Relaxed crystal structures

P2O2Te (Cmce), relaxed in r2SCAN+rVV10:
{"group": "Cmce", "cell": {"a": 4.926, "b": 13.879, "c": 11.424}, "sites": [["P", "8f", 0, 0.2122, 0.1765], ["P", "8f", 0, 0.2115, 0.5107], ["O", "8e", 0.25, 0.2568, 0.25], ["O", "8f", 0, 0.1071, 0.1672], ["Te", "8f", 0, 0.0503, 0.6049]]}

P2O2Te (C2/c), relaxed in r2SCAN+rVV10:
{"group": "C2/c", "cell": {"a": 4.966, "b": 13.693, "c": 11.756, "beta": 86.82}, "sites": [["P", "8f", 0.7565, 0.9712, 0.1822], ["P", "8f", 0.7941, 0.9603, 0.5152], ["O", "4e", 0, 0.019, 0.25], ["O", "4e", 0, 0.5211, 0.25], ["O", "8f", 0.7557, 0.8645, 0.1813], ["Te", "8f", 0.8969, 0.7945, 0.5849]]}

P2O2Te (I-4), relaxed in r2SCAN+rVV10:
{"group": "I-4", "cell": {"a": 6.778, "c": 9.567}, "sites": [["P", "8g", 0.2499, 0.071, 0.0958], ["O", "8g", 0.1292, 0.2332, 0.0009], ["Te", "4e", 0, 0, 0.289]]}

P4O6 (I-4), relaxed in r2SCAN+rVV10:
{"group": "I-4", "cell": {"a": 6.258, "c": 8.444}, "sites": [["P", "8g", 0.217, 0.091, 0.1236], ["O", "8g", 0.1067, 0.2645, 0.0008], ["O", "4e", 0, 0, 0.2111]]}

P2O2Te (P1), relaxed in r2SCAN+rVV10:
{"group": "P1", "cell": {"a": 4.86, "b": 6.724, "c": 41.063, "alpha": 89.21, "beta": 85.25, "gamma": 89.68}, "sites": [["P", "1a", 0.208, 0.133, 0.0845], ["P", "1a", 0.2463, 0.4902, 0.0414], ["P", "1a", 0.7654, 0.647, 0.0092], ["P", "1a", 0.7315, 0.9823, 0.0535], ["P", "1a", 0.6796, 0.4739, 0.1229], ["P", "1a", 0.6492, 0.1149, 0.1654], ["P", "1a", 0.1284, -0.0322, 0.1961], ["P", "1a", 0.1575, 0.616, 0.1536], ["P", "1a", 0.0533, 0.1243, 0.3091], ["P", "1a", 0.0828, 0.4617, 0.2648], ["P", "1a", 0.603, 0.6209, 0.2343], ["P", "1a", 0.5759, 0.9689, 0.2779], ["P", "1a", 0.5755, 0.2006, 0.3797], ["P", "1a", 0.5714, 0.6989, 0.3798], ["P", "1a", 0.8744, -0.0535, 0.3808], ["P", "1a", 0.8777, 0.4507, 0.3803], ["P", "1a", 1.0373, -0.0543, 0.4307], ["P", "1a", 1.0359, 0.4453, 0.4306], ["P", "1a", 0.3405, 0.1949, 0.4297], ["P", "1a", 0.3405, 0.6942, 0.4299], ["P", "1a", 0.3891, -0.0611, 0.5106], ["P", "1a", 0.3929, 0.4401, 0.5099], ["P", "1a", 0.6944, 0.1874, 0.5094], ["P", "1a", 0.6949, 0.6896, 0.5101], ["P", "1a", 0.8526, 0.1867, 0.5596], ["P", "1a", 0.86, 0.6847, 0.5602], ["P", "1a", 0.1587, -0.0631, 0.5609], ["P", "1a", 0.1597, 0.4314, 0.5599], ["O", "1a", 0.9623, -0.008, 0.0783], ["O", "1a", 0.4635, 0.9911, 0.078], ["O", "1a", 1.0264, 0.5011, 0.0152], ["O", "1a", 0.5208, 0.4867, 0.0185], ["O", "1a", 0.2257, 0.2655, 0.0526], ["O", "1a", 0.7417, 0.7567, 0.0449], ["O", "1a", 0.2217, 0.6368, 0.0669], ["O", "1a", 0.7494, 0.1177, 0.0257], ["O", "1a", 0.1861, 0.2213, 0.1167], ["O", "1a", 0.9248, 0.6163, 0.1291], ["O", "1a", 0.4241, 0.6167, 0.129], ["O", "1a", 0.8812, 0.1115, 0.19], ["O", "1a", 0.382, 0.1114, 0.1899], ["O", "1a", 0.6571, 0.3407, 0.1548], ["O", "1a", 0.1503, 0.8399, 0.1642], ["O", "1a", 0.6684, -0.0276, 0.1394], ["O", "1a", 0.1403, 0.4689, 0.1796], ["O", "1a", 0.7028, 0.3833, 0.0909], ["O", "1a", 0.107, 0.8717, 0.2281], ["O", "1a", 0.8115, -0.0332, 0.3019], ["O", "1a", 0.3134, 0.9718, 0.3032], ["O", "1a", 0.8497, 0.4774, 0.2404], ["O", "1a", 0.3496, 0.4778, 0.2403], ["O", "1a", 0.0788, 0.2335, 0.2728], ["O", "1a", 0.5791, 0.746, 0.2665], ["O", "1a", 0.0622, 0.5901, 0.293], ["O", "1a", 0.5912, 0.1194, 0.2524], ["O", "1a", 0.6252, 0.7163, 0.2022], ["Te", "1a", 0.4854, 0.5887, 0.6355], ["Te", "1a", 0.6024, 0.9829, 0.645], ["Te", "1a", 0.9331, 0.9575, 0.697], ["Te", "1a", 1.0931, 0.4492, 0.6836], ["Te", "1a", 0.4914, 0.9063, 0.7451], ["Te", "1a", 0.4208, 0.4079, 0.7375], ["Te", "1a", 0.9193, 0.3929, 0.7892], ["Te", "1a", 0.9432, 0.8839, 0.7986], ["Te", "1a", 0.3576, 0.8622, 0.8493], ["Te", "1a", 0.4155, 0.372, 0.8398], ["Te", "1a", 1.0362, 0.8331, 0.9102], ["Te", "1a", 0.7812, 0.3813, 0.8883], ["Te", "1a", 0.3685, 0.9862, 0.9554], ["Te", "1a", 0.3768, 0.3847, 0.9398]]}

P2O2Te (P1), relaxed in r2SCAN+rVV10:
{"group": "P1", "cell": {"a": 4.862, "b": 6.789, "c": 44.124, "alpha": 88.66, "beta": 91.79, "gamma": 90.01}, "sites": [["P", "1a", 0.25, 0.143, 0.1038], ["P", "1a", 0.2387, 0.5026, 0.0644], ["P", "1a", 0.7311, 0.6549, 0.0362], ["P", "1a", 0.7425, -0.0021, 0.0752], ["P", "1a", 0.7599, 0.4803, 0.1398], ["P", "1a", 0.7709, 0.1181, 0.1785], ["P", "1a", 0.279, 0.9701, 0.2072], ["P", "1a", 0.2681, 0.6196, 0.1685], ["P", "1a", 0.3085, 0.1139, 0.3102], ["P", "1a", 0.2973, 0.4673, 0.2717], ["P", "1a", 0.7892, 0.6219, 0.2431], ["P", "1a", 0.8007, -0.0317, 0.2827], ["P", "1a", 0.8457, 0.2004, 0.3967], ["P", "1a", 0.8406, 0.6999, 0.3975], ["P", "1a", 1.144, -0.0524, 0.3972], ["P", "1a", 1.145, 0.4527, 0.3971], ["P", "1a", 0.3553, -0.056, 0.4434], ["P", "1a", 0.3548, 0.4422, 0.4435], ["P", "1a", 0.6589, 0.1933, 0.4431], ["P", "1a", 0.6563, 0.693, 0.4439], ["P", "1a", 0.9596, -0.0679, 0.5174], ["P", "1a", 0.9609, 0.432, 0.5171], ["P", "1a", 0.263, 0.1815, 0.5176], ["P", "1a", 0.2628, 0.6824, 0.5176], ["P", "1a", 0.4734, 0.1751, 0.564], ["P", "1a", 0.4733, 0.6747, 0.564], ["P", "1a", 0.7768, -0.0753, 0.564], ["P", "1a", 0.7751, 0.4248, 0.5635], ["P", "1a", 1.1843, 0.152, 0.6762], ["P", "1a", 0.375, 0.6492, 0.6782], ["O", "1a", -0.0011, 0.0019, 0.0981], ["O", "1a", 0.4976, 0.0021, 0.0979], ["O", "1a", -0.0143, 0.5113, 0.0411], ["O", "1a", 0.4833, 0.5089, 0.0418], ["O", "1a", 0.2403, 0.2789, 0.0744], ["O", "1a", 0.7405, 0.7734, 0.0671], ["O", "1a", 0.2444, 0.6454, 0.0881], ["O", "1a", 0.7366, 0.1392, 0.0503], ["O", "1a", 0.259, 0.2287, 0.1337], ["O", "1a", 0.7188, 0.7686, 0.0083], ["O", "1a", 0.0116, 0.6209, 0.1457], ["O", "1a", 0.5116, 0.6209, 0.1457], ["O", "1a", 0.0274, 0.1124, 0.2013], ["O", "1a", 0.5274, 0.1125, 0.2013], ["O", "1a", 0.7683, 0.3429, 0.169], ["O", "1a", 0.2708, 0.8416, 0.178], ["O", "1a", 0.764, 0.9783, 0.1544], ["O", "1a", 0.2749, 0.4725, 0.1926], ["O", "1a", 0.7515, 0.3953, 0.1098], ["O", "1a", 0.2875, 0.8758, 0.2372], ["O", "1a", 0.0566, -0.0313, 0.3055], ["O", "1a", 0.5584, -0.0307, 0.3056], ["O", "1a", 0.0402, 0.4792, 0.2489], ["O", "1a", 0.5413, 0.4793, 0.2489], ["O", "1a", 0.2997, 0.2392, 0.2792], ["O", "1a", 0.7974, 0.748, 0.2726], ["O", "1a", 0.3043, 0.5991, 0.2968], ["O", "1a", 0.7939, 0.1187, 0.259], ["O", "1a", 0.3156, 0.2221, 0.3378], ["O", "1a", 0.7808, 0.7172, 0.2132], ["Te", "1a", 1.1098, 0.4482, 0.6411], ["Te", "1a", 0.4182, 0.9381, 0.6402], ["Te", "1a", 0.5732, 0.2805, 0.7115], ["Te", "1a", 1.0106, 0.7909, 0.7132], ["Te", "1a", 0.4498, 0.9923, 0.7589], ["Te", "1a", 0.9734, 0.496, 0.7608], ["Te", "1a", 0.8434, 0.1202, 0.8045], ["Te", "1a", 0.3726, 0.62, 0.8055], ["Te", "1a", 0.4759, 0.2321, 0.8505], ["Te", "1a", 0.9961, 0.7294, 0.8501], ["Te", "1a", 0.4991, 0.9094, 0.8946], ["Te", "1a", 0.986, 0.4147, 0.8959], ["Te", "1a", 0.8867, 0.0375, 0.9385], ["Te", "1a", 0.3249, 0.5525, 0.946], ["Te", "1a", 0.5205, 0.2216, 0.9761]]}

P2O2Te (P1), relaxed in r2SCAN+rVV10:
{"group": "P1", "cell": {"a": 4.874, "b": 6.763, "c": 40.599, "alpha": 88.72, "beta": 83.78, "gamma": 90.06}, "sites": [["P", "1a", 0.208, 0.133, 0.0845], ["P", "1a", 0.2463, 0.4919, 0.0408], ["P", "1a", 0.7754, 0.6514, 0.0084], ["P", "1a", 0.7357, 0.9826, 0.0535], ["P", "1a", 0.6731, 0.4697, 0.1236], ["P", "1a", 0.6349, 0.1083, 0.1661], ["P", "1a", 0.1067, 0.9598, 0.1972], ["P", "1a", 0.1452, 0.6099, 0.1547], ["P", "1a", 0.0054, 0.112, 0.3116], ["P", "1a", 0.0432, 0.4526, 0.2672], ["P", "1a", 0.5712, 0.6129, 0.2363], ["P", "1a", 0.5332, 0.9592, 0.2799], ["P", "1a", 0.512, 0.1813, 0.3831], ["P", "1a", 0.5075, 0.6798, 0.3833], ["P", "1a", 0.8094, 0.9283, 0.3843], ["P", "1a", 0.8124, 0.4328, 0.3837], ["P", "1a", -0.0373, 0.924, 0.4348], ["P", "1a", -0.0388, 0.4232, 0.4346], ["P", "1a", 0.2651, 0.1744, 0.4336], ["P", "1a", 0.2644, 0.6733, 0.434], ["P", "1a", 0.2965, 0.9125, 0.515], ["P", "1a", 0.295, 0.4129, 0.5153], ["P", "1a", 0.598, 0.1637, 0.5145], ["P", "1a", 0.5988, 0.6625, 0.5147], ["P", "1a", 0.7522, 0.1524, 0.5651], ["P", "1a", 0.7467, 0.659, 0.5657], ["P", "1a", 0.0555, 0.9047, 0.5657], ["P", "1a", 0.0462, 0.4079, 0.5658], ["O", "1a", 0.9642, 0.9917, 0.0781], ["O", "1a", 0.4633, 0.992, 0.0782], ["O", "1a", 0.0177, 0.4965, 0.0162], ["O", "1a", 0.515, 0.4993, 0.0155], ["O", "1a", 0.238, 0.2673, 0.0523], ["O", "1a", 0.7428, 0.7587, 0.0448], ["O", "1a", 0.2242, 0.6359, 0.0667], ["O", "1a", 0.7613, 0.1204, 0.0254], ["O", "1a", 0.1784, 0.219, 0.1172], ["O", "1a", 0.9177, 0.6111, 0.1298], ["O", "1a", 0.4176, 0.6109, 0.1298], ["O", "1a", 0.8626, 0.1028, 0.191], ["O", "1a", 0.3625, 0.1027, 0.191], ["O", "1a", 0.6441, 0.334, 0.1557], ["O", "1a", 0.1359, 0.8327, 0.1651], ["O", "1a", 0.6585, 0.9683, 0.1398], ["O", "1a", 0.1212, 0.4626, 0.181], ["O", "1a", 0.7024, 0.3821, 0.091], ["O", "1a", 0.077, 0.8633, 0.2298], ["O", "1a", 0.7614, 0.9578, 0.3045], ["O", "1a", 0.2635, 0.9598, 0.3052], ["O", "1a", 0.8148, 0.4701, 0.2426], ["O", "1a", 0.3154, 0.4706, 0.2425], ["O", "1a", 0.0375, 0.2249, 0.275], ["O", "1a", 0.5411, 0.7375, 0.2687], ["O", "1a", 0.0167, 0.5782, 0.2959], ["O", "1a", 0.5554, 0.1098, 0.254], ["O", "1a", 0.6012, 0.7084, 0.2036], ["Te", "1a", 0.3804, 0.2996, 0.6351], ["Te", "1a", 0.7013, 1.0549, 0.6702], ["Te", "1a", 0.0943, 0.5821, 0.6742], ["Te", "1a", 0.4393, 0.8004, 0.7216], ["Te", "1a", -0.0534, 0.2972, 0.7289], ["Te", "1a", 0.7555, 0.9482, 0.7754], ["Te", "1a", 0.2793, 0.4526, 0.7765], ["Te", "1a", 0.3422, 1.0701, 0.8261], ["Te", "1a", 0.8599, 0.568, 0.826], ["Te", "1a", 0.3106, 0.7452, 0.8748], ["Te", "1a", 0.799, 0.2478, 0.8748], ["Te", "1a", 0.6397, 0.8771, 0.9229], ["Te", "1a", 0.08, 0.3893, 0.9295], ["Te", "1a", 0.2318, 1.0597, 0.9641]]}

PO2 (Cmce), relaxed in r2SCAN+rVV10:
{"group": "Cmce", "cell": {"a": 5.041, "b": 8.406, "c": 6.532}, "sites": [["P", "8f", 0, 0.9103, 0.1251], ["O", "8e", 0.25, -0.0252, 0.25], ["O", "8f", 0, 0.7417, 0.0765]]}

P2O2Te (Pna21), relaxed in r2SCAN+rVV10:
{"group": "Pna2_1", "cell": {"a": 23.189, "b": 7.553, "c": 4.64}, "sites": [["P", "4a", 0.0103, 0.1672, 0], ["P", "4a", 0.0554, 0.0316, 0.3615], ["P", "4a", 0.1981, 0.3374, 0.0185], ["P", "4a", 0.2087, 0.1097, 0.5064], ["O", "4a", 0.1366, 0.3414, 0.0757], ["O", "4a", 0.2193, 0.2918, 0.703], ["O", "4a", 0.2287, 0.5191, 0.0842], ["O", "4a", 0.2335, 0.1985, 0.2051], ["Te", "4a", 0.0479, 0.6117, 0.7753], ["Te", "4a", 0.1209, 0.8412, 0.0724]]}
